Relaxed surfaces of MnTi2O6 (C2/m)

Miller indices refer to the conventional cell with roughly a = 10.1 Å, b = 3.8 Å, c = 11.3 Å, beta = 112.0°. A slab's termination, or an adsorbate's site, needn't be the most stable one. Unless it was free, the lattice is the bulk crystal's, which may come from another functional.

A (20-3) slab (12 Mn, 72 O and 24 Ti atoms), relaxed in r2SCAN+U with the first 36 atoms held:
108
Lattice="7.5167 0 0 -1.8792 15.1789 0 0 0 24.0158" pbc="T T F"
O 1.875 2.227 6.092
O 5.635 2.227 6.092
O 1.875 12.177 6.148
O 5.634 12.177 6.147
O -0.003 7.122 6.152
O 3.755 7.122 6.151
O -0.004 4.329 6.835
O 3.755 4.329 6.834
O 1.875 9.123 6.808
O 5.634 9.123 6.807
O -0.004 14.289 6.761
O 3.755 14.289 6.76
Mn -0.004 8.716 6.95
Mn 3.755 8.716 6.949
Ti 1.876 3.817 7.036
Ti 5.634 3.817 7.036
Ti 1.874 13.786 7.014
Ti 5.633 13.786 7.014
O -0.004 0.584 7.446
O 3.754 0.584 7.444
Ti 1.876 1.01 7.449
Ti 5.635 1.01 7.449
O -0.004 10.565 7.472
O 3.755 10.565 7.471
Ti 1.876 10.981 7.539
Ti 5.634 10.982 7.537
O 1.876 5.719 7.609
O 5.634 5.719 7.608
Mn -0.004 6.084 7.631
Mn 3.755 6.084 7.631
O -0.004 7.778 8.446
O 3.755 7.779 8.445
O 1.877 2.747 8.485
O 5.633 2.747 8.484
O 1.876 12.817 8.524
O 5.633 12.815 8.523
O 1.876 0.466 9.53
O 5.633 0.467 9.53
O -0.004 5.625 9.578
O 3.755 5.625 9.578
O 1.875 10.609 9.58
O 5.634 10.608 9.58
Ti 1.876 2.216 10.435
Ti 5.634 2.216 10.434
Mn 1.875 12.297 10.366
Mn 5.633 12.297 10.365
O -0.004 12.651 10.445
O 3.754 12.651 10.445
O -0.004 2.626 10.481
O 3.755 2.626 10.482
Ti -0.004 7.38 10.49
Ti 3.755 7.379 10.49
O 1.876 7.827 10.509
O 5.634 7.827 10.51
O 1.875 4.114 11.035
O 5.634 4.114 11.035
O 1.875 14.092 11.007
O 5.633 14.092 11.006
Ti -0.004 14.539 11.026
Ti 3.754 14.54 11.026
Ti -0.004 4.524 11.082
Ti 3.754 4.524 11.082
O -0.004 9.268 11.072
O 3.755 9.268 11.07
Mn 1.876 9.622 11.15
Mn 5.634 9.622 11.15
O 1.875 1.115 11.939
O 5.634 1.115 11.938
O 1.876 11.31 11.936
O 5.633 11.31 11.936
O -0.004 6.273 11.987
O 3.754 6.273 11.986
O -0.004 3.993 13.032
O 3.754 3.993 13.033
O 1.877 9.102 12.991
O 5.633 9.103 12.992
O -0.005 14.141 13.071
O 3.755 14.141 13.071
Mn 1.875 0.657 13.886
Mn 5.633 0.657 13.886
O -0.004 1.021 13.909
O 3.754 1.021 13.908
Ti 1.875 10.938 13.977
Ti 5.634 10.938 13.977
O -0.004 11.355 14.043
O 3.754 11.355 14.045
Ti -0.004 5.73 14.068
Ti 3.755 5.73 14.068
O 1.875 6.156 14.073
O 5.633 6.156 14.072
Ti -0.005 2.924 14.481
Ti 3.754 2.924 14.48
Ti 1.875 8.133 14.502
Ti 5.633 8.133 14.502
Mn -0.004 13.203 14.567
Mn 3.754 13.203 14.567
O 1.875 2.411 14.682
O 5.633 2.411 14.682
O 1.875 12.796 14.709
O 5.634 12.796 14.71
O -0.004 7.63 14.755
O 3.754 7.63 14.756
O -0.004 4.513 15.425
O 3.754 4.513 15.425
O 1.874 9.743 15.368
O 5.634 9.743 15.368
O -0.004 14.797 15.365
O 3.754 14.797 15.365
